Relaxed structures: Fm-3m Au(100) on P4/nmm LaOCl(001)

10 cells of Au(100) on 5 of LaOCl(001), with [021] along [120]; the film is strained by −0.3% and −0.3% in the plane and +0.5% along its normal. The learned potential PET-MAD placed the film on the substrate, for up to three pairs of terminations. DFT then relaxed up to 6 Å on each side of the interface, with the rest of the substrate held and the rest of the film rigid, and the same atoms of each slab alone.

The interface (Au60Cl30La30O30), relaxed in r2SCAN+rVV10:
150
Lattice="4.0991 8.1982 0 -8.1982 4.0991 0 0 0 46.08" pbc="T T F"
Cl -6.151 4.102 7.063
Cl -2.051 4.102 7.063
Cl 2.048 4.102 7.063
Cl -2.051 8.201 7.063
Cl 2.048 8.201 7.063
La -4.096 2.049 8.477
La 0.003 2.049 8.477
La -4.096 6.148 8.477
La 0.003 6.148 8.477
La -4.096 10.247 8.477
O -2.045 2.05 9.688
O -8.193 4.1 9.691
O -4.094 4.1 9.691
O 0.005 4.1 9.691
O -6.144 6.149 9.688
O -2.045 6.149 9.688
O 2.054 6.149 9.688
O -4.094 8.199 9.691
O 0.005 8.199 9.691
O -2.045 10.248 9.688
La -6.146 4.101 10.899
La -2.047 4.101 10.899
La -6.146 8.2 10.899
La -2.047 8.2 10.899
La 2.052 8.2 10.899
Cl -4.099 2.05 12.252
Cl 0 2.05 12.252
Cl -4.099 6.149 12.252
Cl 0 6.149 12.252
Cl -4.099 10.248 12.252
Cl -6.149 4.099 14.054
Cl -2.05 4.099 14.054
Cl 2.05 4.099 14.054
Cl -2.05 8.198 14.054
Cl 2.05 8.198 14.054
La -4.099 2.05 15.385
La 0 2.05 15.385
La -4.099 6.149 15.385
La 0 6.149 15.385
La -4.099 10.248 15.385
O 0 0 16.598
O -2.05 2.05 16.598
O -4.099 4.099 16.598
O 0 4.099 16.598
O -6.149 6.149 16.598
O -2.05 6.149 16.598
O 2.05 6.149 16.598
O -4.099 8.198 16.598
O 0 8.198 16.598
O -2.05 10.248 16.598
La -6.149 4.099 17.81
La -2.05 4.099 17.81
La 2.05 4.099 17.81
La -2.05 8.198 17.81
La 2.05 8.198 17.81
Cl -4.099 2.05 19.141
Cl 0 2.05 19.141
Cl -4.099 6.149 19.141
Cl 0 6.149 19.141
Cl -4.099 10.248 19.141
Cl -6.149 4.099 20.943
Cl -2.05 4.099 20.943
Cl 2.05 4.099 20.943
Cl -2.05 8.198 20.943
Cl 2.05 8.198 20.943
La 0.001 2.048 22.269
La -4.095 6.146 22.274
La -0.001 6.145 22.268
La -4.096 10.249 22.268
La -0.003 10.247 22.273
O -2.049 2.05 23.477
O -8.194 4.099 23.486
O -4.098 4.097 23.492
O -0.001 4.096 23.485
O -6.147 6.145 23.479
O -2.046 6.145 23.491
O 2.051 6.147 23.472
O -4.095 8.199 23.474
O -0.002 8.195 23.475
O -2.05 10.249 23.493
La -6.146 4.103 24.704
La -2.051 4.092 24.702
La -6.144 8.194 24.687
La -2.049 8.197 24.698
La 2.048 8.199 24.686
Cl -0.001 2.049 25.999
Cl -4.106 6.176 25.995
Cl 0.026 6.153 25.987
Cl -4.124 10.239 25.99
Cl 0.016 10.217 25.995
Au -0.241 0.555 28.723
Au 0.126 3.518 28.725
Au -2.702 3.928 28.699
Au -5.604 4.254 28.695
Au 0.572 6.386 28.723
Au -2.322 6.789 28.719
Au -5.251 7.154 28.709
Au 1.042 9.221 28.71
Au -1.88 9.59 28.717
Au -4.784 9.984 28.721
Au -4.345 2.655 30.735
Au -3.966 5.524 30.736
Au -1.482 2.25 30.753
Au 1.779 4.709 30.755
Au -1.085 5.134 30.759
Au -6.83 5.926 30.751
Au 2.207 7.566 30.755
Au -0.658 7.992 30.759
Au -3.553 8.384 30.759
Au -3.126 11.24 30.754
Au -0.262 0.606 32.837
Au 0.146 3.472 32.838
Au -2.728 3.884 32.833
Au -5.588 4.293 32.831
Au 0.555 6.344 32.843
Au -2.317 6.75 32.837
Au -5.181 7.157 32.836
Au 0.965 9.219 32.837
Au -1.899 9.626 32.836
Au -4.769 10.033 32.842
Au -1.494 2.243 34.916
Au -4.364 2.653 34.916
Au 1.785 4.703 34.916
Au -1.084 5.112 34.916
Au -3.954 5.522 34.916
Au -6.823 5.932 34.916
Au 2.195 7.572 34.916
Au -0.675 7.982 34.916
Au -3.544 8.392 34.916
Au -3.134 11.261 34.916
Au -0.271 0.592 36.995
Au 0.139 3.462 36.995
Au -2.731 3.872 36.995
Au -5.6 4.281 36.995
Au 0.549 6.331 36.995
Au -2.321 6.741 36.995
Au -5.19 7.151 36.995
Au 0.958 9.2 36.995
Au -1.911 9.61 36.995
Au -4.78 10.02 36.995
Au -1.499 2.233 39.045
Au -4.368 2.643 39.045
Au 1.78 4.692 39.045
Au -1.089 5.102 39.045
Au -3.958 5.512 39.045
Au -6.828 5.922 39.045
Au 2.19 7.561 39.045
Au -0.679 7.971 39.045
Au -3.549 8.381 39.045
Au -3.139 11.251 39.045

The strained slab of Fm-3m Au(100) alone (Au60), relaxed in r2SCAN+rVV10:
60
Lattice="4.0991 8.1982 0 -8.1982 4.0991 0 0 0 24" pbc="T T F"
Au -0.259 0.594 6.848
Au 0.15 3.463 6.848
Au -2.718 3.874 6.848
Au -5.588 4.284 6.848
Au 0.56 6.333 6.848
Au -2.308 6.743 6.848
Au -5.178 7.152 6.848
Au 0.97 9.203 6.848
Au -1.898 9.613 6.848
Au -4.768 10.022 6.848
Au -1.492 2.236 8.878
Au -4.361 2.647 8.878
Au 1.788 4.695 8.877
Au -1.081 5.106 8.878
Au -3.951 5.516 8.877
Au -6.821 5.925 8.878
Au 2.197 7.565 8.877
Au -0.671 7.976 8.878
Au -3.541 8.385 8.877
Au -3.131 11.254 8.878
Au -0.267 0.603 10.959
Au 0.144 3.472 10.959
Au -2.725 3.883 10.959
Au -5.595 4.293 10.959
Au 0.554 6.342 10.959
Au -2.315 6.753 10.959
Au -5.185 7.162 10.959
Au 0.964 9.212 10.959
Au -1.906 9.622 10.959
Au -4.776 10.031 10.959
Au -1.499 2.246 13.037
Au -4.368 2.655 13.037
Au 1.78 4.705 13.037
Au -1.089 5.115 13.037
Au -3.958 5.525 13.037
Au -6.828 5.935 13.037
Au 2.19 7.574 13.037
Au -0.679 7.984 13.037
Au -3.549 8.394 13.037
Au -3.139 11.264 13.037
Au -0.276 0.595 15.116
Au 0.134 3.464 15.116
Au -2.735 3.874 15.116
Au -5.605 4.284 15.116
Au 0.544 6.333 15.116
Au -2.325 6.743 15.116
Au -5.195 7.153 15.116
Au 0.954 9.203 15.116
Au -1.915 9.613 15.116
Au -4.785 10.023 15.116
Au -1.504 2.235 17.166
Au -4.373 2.645 17.166
Au 1.776 4.694 17.166
Au -1.093 5.104 17.166
Au -3.963 5.514 17.166
Au -6.832 5.924 17.166
Au 2.186 7.564 17.166
Au -0.684 7.974 17.166
Au -3.553 8.384 17.166
Au -3.143 11.253 17.166
